Relaxed point defects in Mg5S4Se (R3m)

Each is one defect in a periodic cell, named by the atoms that it adds and removes. Nearby atoms may have rearranged, and its site needn't be the most stable one. Unless it was free, the lattice is the bulk crystal's, which may come from another functional.

Br in place of one S atom (BrMg80S63Se16, charge +1), relaxed in r2SCAN:
160
Lattice="-14.7707 0 0 -7.3853 -12.7918 0 -7.3853 4.2639 15.4395" pbc="T T T"
S -20.308 -9.59 0.014
S -16.614 -9.592 0.004
S -12.929 -9.592 0.003
S -9.235 -9.59 0.014
S -14.771 -6.4 0.004
S -7.386 -6.384 0.035
S -16.62 -3.203 0.014
S -12.923 -3.203 0.014
S -9.222 -3.205 0.035
S -5.55 -3.205 0.034
S -14.771 -0.001 0.014
S -11.074 0 0.014
S -3.698 -0.001 0.015
Mg -20.311 -11.728 1.537
Mg -16.624 -11.702 1.533
Mg -12.916 -11.703 1.533
Mg -9.229 -11.729 1.537
Mg -18.445 -8.548 1.533
Mg -14.77 -8.529 1.539
Mg -11.095 -8.549 1.533
Mg -7.385 -8.536 1.534
Mg -9.38 -5.417 1.457
Mg -5.39 -5.417 1.458
Mg -16.591 -5.337 1.533
Mg -12.949 -5.336 1.533
Mg -14.77 -2.131 1.537
Mg -11.083 -2.13 1.534
Mg -3.686 -2.13 1.534
Mg -7.385 -1.962 1.458
S -22.154 -10.656 3.07
S -18.463 -10.662 3.072
S -14.769 -10.663 3.072
S -11.075 -10.663 3.072
S -16.616 -7.464 3.072
S -12.921 -7.463 3.072
S -20.297 -7.448 3.07
S -9.241 -7.449 3.07
S -18.469 -4.284 3.07
S -14.769 -4.264 3.072
S -11.068 -4.284 3.07
Br -7.383 -4.266 3.063
S -16.621 -1.071 3.07
S -12.917 -1.071 3.07
S -9.211 -1.066 3.07
S -5.556 -1.066 3.07
Mg -22.156 -8.538 4.608
Mg -18.447 -8.545 4.612
Mg -14.769 -8.529 4.607
Mg -11.093 -8.545 4.611
Mg -16.594 -5.337 4.612
Mg -12.946 -5.336 4.612
Mg -18.455 -2.129 4.608
Mg -14.77 -2.131 4.608
Mg -11.085 -2.129 4.608
Mg -16.615 1.063 4.608
Mg -12.926 1.064 4.608
Mg -9.237 1.087 4.611
Mg -5.532 1.087 4.611
Mg -20.161 -5.417 4.685
Mg -9.38 -5.417 4.685
Mg -7.385 -1.96 4.686
Se -24.004 -9.591 6.227
Se -20.309 -9.59 6.227
Se -16.613 -9.592 6.239
Se -12.929 -9.592 6.238
Se -22.156 -6.383 6.195
Se -14.771 -6.401 6.238
Se -20.321 -3.205 6.196
Se -16.62 -3.201 6.227
Se -12.922 -3.201 6.228
Se -9.221 -3.205 6.195
Se -18.468 -0.001 6.227
Se -14.771 0 6.227
Se -11.075 -0.001 6.227
Se -18.426 -6.418 6.274
Se -11.116 -6.418 6.274
Se -7.386 0.044 6.274
Mg -22.156 -8.523 7.854
Mg -18.463 -8.547 7.876
Mg -14.77 -8.528 7.871
Mg -11.077 -8.547 7.875
Mg -20.311 -5.329 7.872
Mg -16.601 -5.321 7.876
Mg -12.94 -5.321 7.876
Mg -9.229 -5.329 7.872
Mg -18.467 -2.135 7.854
Mg -14.77 -2.128 7.855
Mg -11.073 -2.135 7.854
Mg -7.385 -2.134 7.872
Mg -16.613 1.063 7.855
Mg -12.928 1.063 7.855
Mg -9.248 1.075 7.876
Mg -5.523 1.074 7.875
S -23.999 -7.463 9.388
S -20.31 -7.463 9.388
S -16.613 -7.464 9.399
S -12.924 -7.464 9.399
S -22.154 -4.265 9.379
S -18.463 -4.264 9.388
S -14.769 -4.263 9.393
S -11.075 -4.264 9.388
S -20.307 -1.069 9.388
S -16.615 -1.067 9.386
S -12.923 -1.067 9.385
S -9.23 -1.069 9.388
S -18.46 2.13 9.393
S -14.769 2.13 9.386
S -11.078 2.13 9.393
S -7.384 2.133 9.399
Mg -25.852 -8.53 10.933
Mg -22.155 -8.529 10.923
Mg -18.458 -8.53 10.933
Mg -14.769 -8.529 10.935
Mg -24 -5.33 10.928
Mg -20.31 -5.33 10.928
Mg -16.613 -5.335 10.933
Mg -12.927 -5.334 10.933
Mg -22.155 -2.135 10.928
Mg -18.462 -2.133 10.923
Mg -14.77 -2.135 10.92
Mg -11.077 -2.133 10.923
Mg -20.31 1.07 10.933
Mg -16.618 1.066 10.921
Mg -12.921 1.066 10.92
Mg -9.229 1.069 10.933
S -25.85 -6.398 12.418
S -22.156 -6.396 12.413
S -18.461 -6.398 12.418
S -14.771 -6.395 12.429
S -24.002 -3.199 12.412
S -20.31 -3.199 12.413
S -16.614 -3.199 12.42
S -12.926 -3.198 12.42
S -22.155 0.002 12.418
S -18.462 0.001 12.42
S -14.77 -0.001 12.413
S -11.079 0.001 12.42
S -20.308 3.196 12.429
S -16.617 3.195 12.42
S -12.923 3.195 12.42
S -9.233 3.197 12.429
Mg -27.698 -7.464 13.914
Mg -24.013 -7.455 13.896
Mg -20.299 -7.456 13.897
Mg -16.614 -7.464 13.914
Mg -25.848 -4.277 13.896
Mg -22.156 -4.264 13.899
Mg -18.464 -4.277 13.897
Mg -14.771 -4.262 13.913
Mg -23.991 -1.061 13.897
Mg -20.321 -1.061 13.896
Mg -16.611 -1.064 13.881
Mg -12.929 -1.064 13.881
Mg -22.156 2.135 13.914
Mg -18.461 2.13 13.913
Mg -14.77 2.125 13.881
Mg -11.08 2.13 13.913
S -22.157 -8.491 15.417
S -25.817 -2.151 15.417
S -18.496 -2.151 15.417

Br in place of one S atom (BrMg35S27Se7, atomic moments summing to 0.2 μB), relaxed in HSE06:
70
Lattice="-7.3853 -6.3959 0 1.8463 -9.5938 0 0 -2.132 15.4395" pbc="T T T"
S -3.7 -12.825 0.041
S 0.019 -6.422 0.042
S -1.845 -3.222 0.028
S 0 -0.009 0.039
Mg -5.538 -11.577 1.445
Mg -0.146 -8.628 1.442
Mg -5.393 -5.428 1.444
Mg -1.858 -11.766 1.522
Mg -3.694 -8.543 1.515
Mg -1.819 -5.347 1.519
Mg -0.015 -2.125 1.518
Br -5.541 -13.866 3.067
S -3.716 -10.663 3.074
S -0.021 -10.647 3.072
S -1.839 -7.485 3.074
S -5.532 -7.443 3.073
S -3.693 -4.292 3.071
S 0.023 -4.258 3.069
Mg -1.856 -11.743 4.608
Mg -3.695 -8.522 4.617
Mg -1.826 -5.326 4.608
Mg -0.012 -2.114 4.606
Mg -5.54 -11.552 4.689
Mg -0.149 -8.61 4.689
Mg -5.391 -5.411 4.687
Se -5.539 -15.972 6.191
Se -3.704 -12.798 6.195
Se 0.016 -6.393 6.194
Se -1.842 -3.191 6.213
Se -1.887 -9.619 6.268
Se -5.544 -9.536 6.267
Se -3.642 -6.405 6.27
Mg -3.698 -14.898 7.884
Mg -5.537 -11.701 7.886
Mg -1.856 -11.734 7.88
Mg -3.695 -8.501 7.919
Mg 0 -8.498 7.883
Mg -1.816 -5.292 7.881
Mg -0.027 -2.083 7.878
S -5.543 -13.818 9.377
S -1.851 -13.823 9.381
S -3.699 -10.63 9.393
S -0.008 -10.62 9.377
S -5.549 -7.416 9.388
S -1.842 -7.419 9.387
S -0.002 -4.225 9.378
Mg -3.69 -14.901 10.932
Mg -5.543 -11.704 10.937
Mg -1.848 -11.708 10.933
Mg -3.694 -8.507 10.948
Mg -0.005 -8.502 10.93
Mg -1.846 -5.307 10.934
Mg -0.007 -2.113 10.928
S -5.542 -15.984 12.413
S -3.695 -12.79 12.417
S -0.004 -12.785 12.421
S -5.546 -9.582 12.42
S -1.839 -9.587 12.418
S -3.692 -6.39 12.422
S 0 -6.386 12.423
Mg -5.536 -13.871 13.87
Mg -1.852 -13.885 13.89
Mg -3.692 -10.664 13.866
Mg 0.009 -10.661 13.871
Mg -5.547 -7.461 13.87
Mg -1.824 -7.462 13.891
Mg -0.018 -4.253 13.892
S -1.884 -11.779 15.429
S -5.542 -11.702 15.427
S -3.649 -8.565 15.428
